Relaxed structures from a DFT study of interstitial F in amorphous In-Ga-Zn oxide (In:Ga:Zn = 1:1:2)

They can include metastable forms and reference structures, such as a clean host or a free molecule. Learned potentials proposed many of the starting structures, and made any amorphous part.

A periodic cell (FGa18In18O90Zn36, charge -1), relaxed in r2SCAN:
163
Lattice="12.8336 0 0 0 12.8336 0 0 0 12.8336" pbc="T T T"
O 2.193 12.627 0.019
O 3.049 7.219 0.059
Zn 4.891 7.927 0.061
O 7.855 9.38 0.067
Zn 5.681 12.33 0.057
O 11.458 5.374 0.179
O 8.107 5.952 0.161
Zn 11.779 1.605 0.388
O 7.53 12.719 0.668
O 10.036 1.167 0.98
Zn 8.134 7.654 1.04
Ga 8.275 1.664 1.057
O 3.545 2.115 1.109
O 0.653 7.107 1.224
O 10.147 7.872 1.234
O 12.542 12.751 1.193
Zn 3.052 11.257 1.308
Ga 2.023 1.101 1.401
O 0.682 2.406 1.366
O 1.597 10.068 1.369
O 9.976 10.728 1.379
Zn 7.982 10.872 1.394
O 5.622 4.559 1.479
Ga 2.256 6.205 1.467
O 4.856 11.534 1.592
O 5.449 7.769 1.865
In 11.609 6.518 1.986
Zn 4.127 3.532 2.256
In 10.802 12.501 2.283
O 2.731 4.865 2.635
Zn 10.447 9.262 2.585
O 8.008 2.287 2.756
In 6.315 5.973 2.795
O 2.433 0.066 2.914
O 7.963 7.188 2.898
Zn 1.113 8.78 2.873
Zn 12.783 3.194 2.953
O 2.64 7.526 3.02
O 7.113 10.573 3.09
O 12.046 8.432 3.235
F 11.219 1.841 3.321
O 11.959 4.977 3.327
Ga 4.379 8.152 3.286
Ga 5.387 11.132 3.307
Zn 1.059 11.786 3.584
O 9.203 12.516 3.62
Zn 6.615 2.878 3.899
O 12.044 11.968 3.922
O 4.713 2.724 4.011
O 4.249 9.829 3.985
Zn 3.735 0.891 4.194
O 4.9 6.657 4.344
O 9.422 9.456 4.264
Ga 8.448 11.016 4.292
In 9.298 1.664 4.372
O 1.175 10.059 4.441
O 7.053 4.835 4.47
In 2.936 5.808 4.491
Ga 8.46 7.88 4.506
O 5.266 12.488 4.544
O 0.59 3.283 4.78
Zn 12.004 9.614 4.823
O 9.765 6.616 4.973
Ga 12.563 4.88 5.1
Ga 8.794 5.081 5.256
O 1.075 6.186 5.295
Zn 2.834 9.962 5.415
O 7.275 1.572 5.496
O 9.35 3.404 5.463
O 7.068 7.9 5.678
Ga 11.716 12.547 5.66
O 3.052 1.492 5.889
Ga 6.505 12.804 5.903
O 10.376 0.88 6.019
O 7.739 11.391 5.952
Zn 1.238 2.138 6.159
In 4.411 2.952 6.231
O 3.764 4.993 6.231
O 11.12 10.855 6.172
In 6.085 5.941 6.25
O 12.179 8.274 6.32
O 0.442 0.316 6.448
O 2.782 8.196 6.401
Zn 10.782 6.852 6.635
Ga 1.024 7.527 6.551
O 11.673 5.079 6.686
O 2.922 11.473 6.664
Zn 7.884 2.927 6.824
O 8.105 5.482 6.947
Zn 7.063 9.333 6.955
O 6.127 3.759 7.081
Zn 9.408 11.317 7.18
O 5.182 9.711 7.322
Zn 11.94 9.815 7.575
Ga 1.462 12.15 7.633
O 5.72 12.657 7.579
Ga 4.142 8.227 7.713
Ga 4.412 11.348 7.673
Zn 10.421 1.571 7.831
O 1.386 3.404 7.75
O 8.721 9.648 7.8
Zn 2.842 4.718 7.935
O 5.342 6.874 8.004
Zn 12.502 4.156 8.187
O 0.731 10.609 8.225
O 0.762 6.999 8.28
O 8.989 2.886 8.424
O 3.94 3.003 8.412
O 10.255 12.476 8.434
O 10.082 6.826 8.488
In 8.946 5.049 8.796
O 11.787 2.377 8.939
Zn 2.292 2.325 9.136
O 1.706 0.407 9.164
In 5.705 3.585 9.241
O 3.271 8.499 9.325
O 11.491 9.19 9.339
In 9.294 8.73 9.514
O 4.087 11.585 9.488
O 2.94 5.622 9.634
Ga 2.014 7.199 9.586
O 6.713 1.817 9.707
In 11.831 7.108 9.707
In 5.801 0.001 9.793
Zn 6.196 6.839 9.84
O 7.082 5.03 9.862
Zn 12.818 1.087 10.002
O 12.383 5.091 10.022
O 7.258 8.466 10.092
Zn 0.219 10.284 10.06
Ga 10.507 12.102 10.173
In 8.537 2.408 10.547
Zn 11.379 3.512 10.595
Zn 3.611 9.998 10.559
O 9.626 4.281 10.718
O 12.284 12.134 10.736
Zn 2.792 0.112 10.915
O 9.549 0.66 10.987
O 0.804 7.336 10.989
O 9.585 10.671 10.97
O 2.449 2.166 11.072
O 10.168 7.574 11.137
O 6.808 11.49 11.057
O 1.805 10.246 11.271
O 4.964 3.797 11.358
Ga 6.741 9.645 11.39
O 4.698 0.451 11.563
O 12.469 2.299 11.601
In 3.614 5.44 11.582
O 5.435 6.48 11.642
Zn 8.455 12.18 11.847
O 4.966 9.55 11.866
Zn 0.185 5.62 11.955
Zn 4.173 2.232 12.126
Zn 9.798 5.79 12.117
O 12.291 9.634 12.329
Zn 1.294 3.056 12.358
In 6.645 4.668 12.412
O 7.693 2.742 12.493
In 10.27 9.286 12.468
In 1.316 8.584 12.626
O 1.894 4.869 12.655
In 0.41 11.446 12.655

A periodic cell (FGa18In18O90Zn36, charge -1), relaxed in HSE06:
163
Lattice="12.8336 0 0 0 12.8336 0 0 0 12.8336" pbc="T T T"
O 3.039 7.221 0.043
O 2.184 12.635 0.029
O 8.107 5.941 0.132
Zn 4.883 7.92 0.055
O 7.856 9.371 0.065
Zn 5.682 12.352 0.083
O 11.463 5.382 0.175
Zn 11.787 1.583 0.384
O 7.535 12.712 0.664
O 10.035 1.156 0.978
Zn 8.154 7.629 1.029
Ga 8.281 1.659 1.06
O 3.555 2.129 1.105
O 0.657 7.105 1.205
O 10.16 7.866 1.228
O 12.517 12.723 1.182
O 1.604 10.061 1.349
Zn 3.042 11.273 1.31
Ga 2.045 1.113 1.407
O 0.689 2.39 1.368
O 9.971 10.715 1.385
Zn 7.977 10.855 1.396
O 5.656 4.56 1.513
Ga 2.264 6.224 1.462
O 4.849 11.539 1.605
O 5.422 7.76 1.868
In 11.625 6.521 1.968
Zn 4.14 3.538 2.261
In 10.787 12.489 2.273
O 2.761 4.894 2.626
Zn 10.437 9.247 2.59
O 8.008 2.263 2.76
In 6.298 5.995 2.816
O 2.436 0.081 2.918
Zn 12.76 3.19 2.949
O 7.943 7.197 2.895
Zn 1.115 8.805 2.865
O 2.631 7.536 3.017
O 7.107 10.589 3.095
O 12.052 8.441 3.227
F 11.195 1.873 3.311
O 11.976 4.999 3.315
Ga 4.364 8.16 3.286
Ga 5.383 11.136 3.316
Zn 1.045 11.823 3.596
O 9.212 12.511 3.626
Zn 6.63 2.887 3.906
O 12.034 12.009 3.917
O 4.725 2.728 4.015
O 4.248 9.832 3.986
Zn 3.753 0.898 4.207
O 9.402 9.451 4.258
Ga 8.445 11.018 4.291
In 9.293 1.652 4.378
O 4.889 6.674 4.35
O 1.18 10.086 4.432
O 7.041 4.855 4.478
In 2.943 5.816 4.483
Ga 8.451 7.875 4.503
O 5.269 12.48 4.561
O 0.592 3.285 4.767
Zn 12.029 9.604 4.828
O 9.747 6.613 4.978
Ga 12.582 4.884 5.083
Ga 8.783 5.081 5.255
O 1.095 6.183 5.294
O 9.322 3.401 5.44
Zn 2.829 9.971 5.422
O 7.276 1.559 5.502
O 7.074 7.886 5.688
Ga 11.71 12.551 5.66
O 3.065 1.514 5.893
Ga 6.509 12.796 5.916
O 10.38 0.887 6.02
O 7.747 11.391 5.95
Zn 1.242 2.143 6.15
In 4.406 2.977 6.224
O 3.756 4.997 6.22
O 11.13 10.853 6.167
In 6.097 5.943 6.266
O 12.191 8.266 6.32
O 0.446 0.311 6.435
O 2.772 8.209 6.414
Zn 10.784 6.837 6.634
Ga 1.029 7.514 6.554
O 11.691 5.077 6.665
O 2.923 11.474 6.688
Zn 7.876 2.931 6.817
O 8.106 5.463 6.95
Zn 7.059 9.319 6.966
O 6.116 3.761 7.075
Zn 9.413 11.297 7.184
O 5.178 9.713 7.339
Zn 11.954 9.808 7.571
Ga 1.456 12.158 7.635
O 5.732 12.641 7.594
Ga 4.137 8.23 7.714
Ga 4.414 11.348 7.688
Zn 10.405 1.56 7.845
O 1.392 3.404 7.751
O 8.715 9.639 7.82
Zn 2.845 4.721 7.937
O 5.339 6.881 7.996
Zn 12.509 4.156 8.179
O 0.719 10.629 8.236
O 0.762 6.996 8.28
O 8.968 2.879 8.43
O 3.951 3.027 8.414
O 10.249 12.464 8.441
O 10.079 6.803 8.495
In 8.937 5.034 8.796
O 11.784 2.379 8.933
Zn 2.314 2.317 9.123
O 1.699 0.416 9.161
In 5.715 3.576 9.239
O 3.261 8.496 9.32
O 11.487 9.175 9.33
In 9.299 8.716 9.515
O 4.09 11.593 9.499
O 2.938 5.636 9.637
Ga 2.005 7.202 9.587
O 6.698 1.812 9.726
In 11.825 7.106 9.704
O 7.075 5.025 9.832
Zn 6.203 6.832 9.85
In 5.806 12.824 9.805
Zn 12.811 1.089 10.005
O 12.374 5.101 10.018
O 7.274 8.455 10.099
Zn 0.206 10.29 10.065
Ga 10.5 12.102 10.179
In 8.521 2.407 10.553
Zn 11.384 3.514 10.581
Zn 3.61 9.991 10.557
O 9.618 4.261 10.706
O 12.273 12.137 10.743
Zn 2.796 0.119 10.92
O 9.53 0.661 10.972
O 0.794 7.35 10.981
O 9.596 10.668 10.983
O 6.818 11.479 11.036
O 2.455 2.162 11.069
O 10.175 7.583 11.134
O 1.801 10.247 11.276
O 4.975 3.804 11.366
Ga 6.752 9.641 11.386
O 4.707 0.446 11.569
O 12.466 2.304 11.603
In 3.615 5.435 11.571
O 5.43 6.46 11.65
Zn 8.452 12.173 11.841
O 4.979 9.534 11.85
Zn 0.195 5.633 11.953
Zn 4.177 2.232 12.116
Zn 9.803 5.776 12.104
O 12.291 9.641 12.331
Zn 1.297 3.05 12.357
In 6.636 4.658 12.445
O 7.694 2.741 12.501
In 10.279 9.284 12.469
O 1.902 4.867 12.638
In 1.31 8.587 12.617
In 0.415 11.441 12.656
